Relaxed structures: P-3m1 CaMg2N2(0001) on F-43m GaN(111)B

3 cells of CaMg2N2(0001) on 4 of GaN(111)B, with [01-10] along [10-1]; the film is strained by +4.2% and +4.2% in the plane and −2.5% along its normal. The learned potential PET-MAD placed the film on the substrate, for up to three pairs of terminations. DFT then relaxed up to 6 Å on each side of the interface, with the rest of the substrate held and the rest of the film rigid, and the same atoms of each slab alone.

The interface (9 Ca, 36 Ga, 18 Mg and 54 N atoms), relaxed in r2SCAN+rVV10:
117
Lattice="6.359 0 0 3.1795 5.5071 0 0 0 53.76" pbc="T T F"
Ga 3.185 0.054 7.1
Ga 1.647 2.717 7.098
Ga 4.724 2.721 7.097
N 1.583 0.904 7.401
N 4.784 0.908 7.402
N 3.184 3.679 7.401
N 6.366 3.666 7.372
Ga 1.58 0.909 9.342
Ga 4.782 0.909 9.343
Ga 3.18 3.682 9.342
Ga 6.361 3.669 9.445
N 3.18 1.833 10.035
N 6.36 1.831 10.015
N 4.768 4.588 10.015
N 7.953 4.588 10.015
Ga 3.179 1.836 11.964
Ga 6.359 1.836 11.964
Ga 4.769 4.589 11.964
Ga 7.949 4.589 11.964
N 0 0 12.613
N 3.179 0 12.613
N 1.59 2.754 12.613
N 4.769 2.754 12.613
Ga 0 0 14.56
Ga 3.179 0 14.56
Ga 1.59 2.754 14.56
Ga 4.769 2.754 14.56
N 1.59 0.918 15.209
N 4.769 0.918 15.209
N 3.179 3.671 15.209
N 6.359 3.671 15.209
Ga 1.59 0.918 17.157
Ga 4.769 0.918 17.157
Ga 3.179 3.671 17.157
Ga 6.359 3.671 17.157
N 3.179 1.836 17.805
N 6.359 1.836 17.805
N 4.769 4.589 17.805
N 7.949 4.589 17.805
Ga 3.179 1.836 19.752
Ga 6.359 1.836 19.752
Ga 4.769 4.589 19.752
Ga 7.949 4.589 19.752
N 0 0 20.401
N 3.179 0 20.401
N 1.59 2.754 20.401
N 4.769 2.754 20.401
Ga 0 0 22.349
Ga 3.179 0 22.349
Ga 1.59 2.754 22.349
Ga 4.769 2.754 22.349
N 1.59 0.918 22.998
N 4.769 0.918 22.998
N 3.179 3.671 22.998
N 6.359 3.671 22.998
Ga 4.758 0.919 24.94
Ga 3.186 3.68 24.94
Ga 6.363 3.661 24.94
Ga 1.59 0.917 24.95
N 6.344 1.826 25.59
N 3.179 1.853 25.591
N 4.784 4.581 25.591
N 7.948 4.589 25.562
Ga 6.35 1.785 27.539
Ga 3.14 1.867 27.54
Ga 4.816 4.606 27.54
Ga 7.948 4.589 27.502
N 3.208 0.044 28.162
N 7.895 2.756 28.162
N 3.203 5.459 28.161
N 4.769 2.753 28.258
Mg 3.514 0.293 30.127
Mg 7.522 2.89 30.127
Mg 3.266 5.064 30.125
Ga 4.768 2.751 30.193
N 5.399 1.024 31.116
N 2.959 3.064 31.116
N 5.945 4.159 31.119
Ca 7.949 4.58 32.657
Ca 1.591 0.903 32.825
Ca 4.77 2.743 32.838
N 3.674 0.908 34.359
N 6.905 2.711 34.359
N 3.728 4.608 34.359
Mg 5.816 0.886 34.916
Mg 2.638 2.764 34.915
Mg 5.854 4.576 34.916
Mg 3.71 0.906 36.56
Mg 6.889 2.742 36.56
Mg 3.71 4.578 36.56
N 5.829 0.907 37.103
N 2.649 2.742 37.103
N 5.829 4.578 37.103
Ca 1.59 0.906 38.683
Ca 4.769 2.742 38.683
Ca 7.949 4.577 38.683
N 3.71 0.906 40.26
N 6.89 2.742 40.26
N 3.71 4.578 40.26
Mg 5.83 0.906 40.805
Mg 2.65 2.742 40.805
Mg 5.83 4.577 40.805
Mg 3.709 0.906 42.447
Mg 6.888 2.742 42.447
Mg 3.709 4.577 42.447
N 5.828 0.906 42.982
N 2.649 2.741 42.982
N 5.828 4.577 42.982
Ca 1.593 0.908 44.565
Ca 4.773 2.743 44.565
Ca 7.952 4.579 44.565
N 3.709 0.904 46.131
N 6.888 2.739 46.131
N 3.709 4.575 46.131
Mg 5.827 0.904 46.693
Mg 2.648 2.739 46.693
Mg 5.827 4.575 46.693

The strained slab of P-3m1 CaMg2N2(0001) alone (9 Ca, 18 Mg and 18 N atoms), relaxed in r2SCAN+rVV10:
45
Lattice="6.359 0 0 3.1795 5.5071 0 0 0 30.24" pbc="T T F"
Mg 3.709 0.901 7.102
Mg 6.888 2.737 7.102
Mg 3.709 4.573 7.102
N 5.829 0.901 7.673
N 2.649 2.737 7.673
N 5.829 4.572 7.673
Ca 1.589 0.901 9.229
Ca 4.769 2.736 9.229
Ca 7.948 4.572 9.229
N 3.708 0.901 10.804
N 6.888 2.736 10.804
N 3.708 4.572 10.804
Mg 5.828 0.9 11.353
Mg 2.648 2.736 11.353
Mg 5.828 4.572 11.353
Mg 3.708 0.9 12.999
Mg 6.888 2.736 12.999
Mg 3.708 4.572 12.999
N 5.828 0.901 13.543
N 2.648 2.736 13.543
N 5.828 4.572 13.543
Ca 1.588 0.9 15.122
Ca 4.768 2.736 15.122
Ca 7.947 4.571 15.122
N 3.709 0.9 16.699
N 6.889 2.736 16.699
N 3.709 4.572 16.699
Mg 5.828 0.9 17.244
Mg 2.649 2.736 17.244
Mg 5.828 4.571 17.244
Mg 3.708 0.9 18.886
Mg 6.887 2.736 18.886
Mg 3.708 4.572 18.886
N 5.827 0.9 19.421
N 2.648 2.736 19.421
N 5.827 4.571 19.421
Ca 1.592 0.902 21.004
Ca 4.771 2.737 21.004
Ca 7.951 4.573 21.004
N 3.708 0.898 22.57
N 6.887 2.734 22.57
N 3.708 4.569 22.57
Mg 5.826 0.898 23.133
Mg 2.646 2.733 23.133
Mg 5.826 4.569 23.133

The interface (9 Ca, 36 Ga, 18 Mg and 54 N atoms), relaxed in r2SCAN+rVV10:
117
Lattice="6.359 0 0 3.1795 5.5071 0 0 0 56" pbc="T T F"
N 6.359 1.832 7.51
Ga 1.393 1.031 8.821
Ga 4.971 1.031 8.818
Ga 6.362 3.434 8.816
Ga 3.182 3.667 9.096
N 3.183 1.798 9.345
N 4.802 4.602 9.345
N 7.923 4.601 9.344
N 6.363 1.83 9.935
Ga 3.181 1.822 11.459
Ga 4.78 4.591 11.459
Ga 7.94 4.591 11.458
Ga 6.361 1.832 11.738
N 6.36 5.504 12.097
N 1.634 2.774 12.165
N 4.728 2.773 12.164
N 3.181 5.454 12.165
Ga 0 0 14.112
Ga 3.179 0 14.112
Ga 1.59 2.754 14.112
Ga 4.769 2.754 14.112
N 1.59 0.918 14.761
N 4.769 0.918 14.761
N 3.179 3.671 14.761
N 6.359 3.671 14.761
Ga 1.59 0.918 16.708
Ga 4.769 0.918 16.708
Ga 3.179 3.671 16.708
Ga 6.359 3.671 16.708
N 3.179 1.836 17.357
N 6.359 1.836 17.357
N 4.769 4.589 17.357
N 7.949 4.589 17.357
Ga 3.179 1.836 19.304
Ga 6.359 1.836 19.304
Ga 4.769 4.589 19.304
Ga 7.949 4.589 19.304
N 0 0 19.953
N 3.179 0 19.953
N 1.59 2.754 19.953
N 4.769 2.754 19.953
Ga 0 0 21.9
Ga 3.179 0 21.9
Ga 1.59 2.754 21.9
Ga 4.769 2.754 21.9
N 1.59 0.918 22.549
N 4.769 0.918 22.549
N 3.179 3.671 22.549
N 6.359 3.671 22.549
Ga 1.59 0.918 24.496
Ga 4.769 0.918 24.496
Ga 3.179 3.671 24.496
Ga 6.359 3.671 24.496
N 3.179 1.836 25.145
N 6.359 1.836 25.145
N 4.769 4.589 25.145
N 7.949 4.589 25.145
Ga 6.338 1.826 27.099
Ga 3.181 1.858 27.099
Ga 4.788 4.576 27.099
Ga 7.949 4.589 27.085
N 3.186 0.024 27.726
N 7.924 2.747 27.726
N 4.769 2.753 27.735
N 3.198 5.489 27.727
Ga 3.303 0.02 29.674
Ga 4.768 2.753 29.731
Ga 7.868 2.851 29.674
Ga 3.133 5.388 29.674
N 4.862 0.928 30.333
N 3.141 3.584 30.333
N 6.301 3.747 30.332
Mg 5.637 0.936 32.346
Mg 2.762 2.908 32.346
Mg 5.909 4.41 32.346
N 1.589 0.918 32.966
N 4.769 2.753 33.241
N 7.948 4.588 33.254
Ca 3.683 0.914 34.543
Ca 6.903 2.732 34.543
Ca 3.719 4.612 34.543
N 5.845 0.916 36.204
N 2.64 2.738 36.204
N 5.82 4.602 36.204
Mg 1.589 0.917 36.712
Mg 4.768 2.752 36.667
Mg 7.948 4.588 36.668
Mg 5.829 0.916 38.365
Mg 2.649 2.752 38.365
Mg 5.829 4.588 38.365
N 1.589 0.917 38.909
N 4.768 2.752 38.909
N 7.948 4.588 38.909
Ca 3.709 0.916 40.488
Ca 6.888 2.752 40.488
Ca 3.709 4.588 40.488
N 5.829 0.917 42.066
N 2.65 2.752 42.066
N 5.829 4.588 42.066
Mg 1.589 0.916 42.61
Mg 4.769 2.752 42.61
Mg 7.949 4.587 42.61
Mg 5.828 0.916 44.252
Mg 2.648 2.752 44.252
Mg 5.828 4.588 44.252
N 1.588 0.916 44.788
N 4.768 2.752 44.788
N 7.947 4.587 44.788
Ca 3.712 0.918 46.37
Ca 6.892 2.754 46.37
Ca 3.712 4.589 46.37
N 5.828 0.914 47.937
N 2.648 2.75 47.937
N 5.828 4.585 47.937
Mg 1.587 0.914 48.499
Mg 4.767 2.75 48.499
Mg 7.946 4.585 48.499
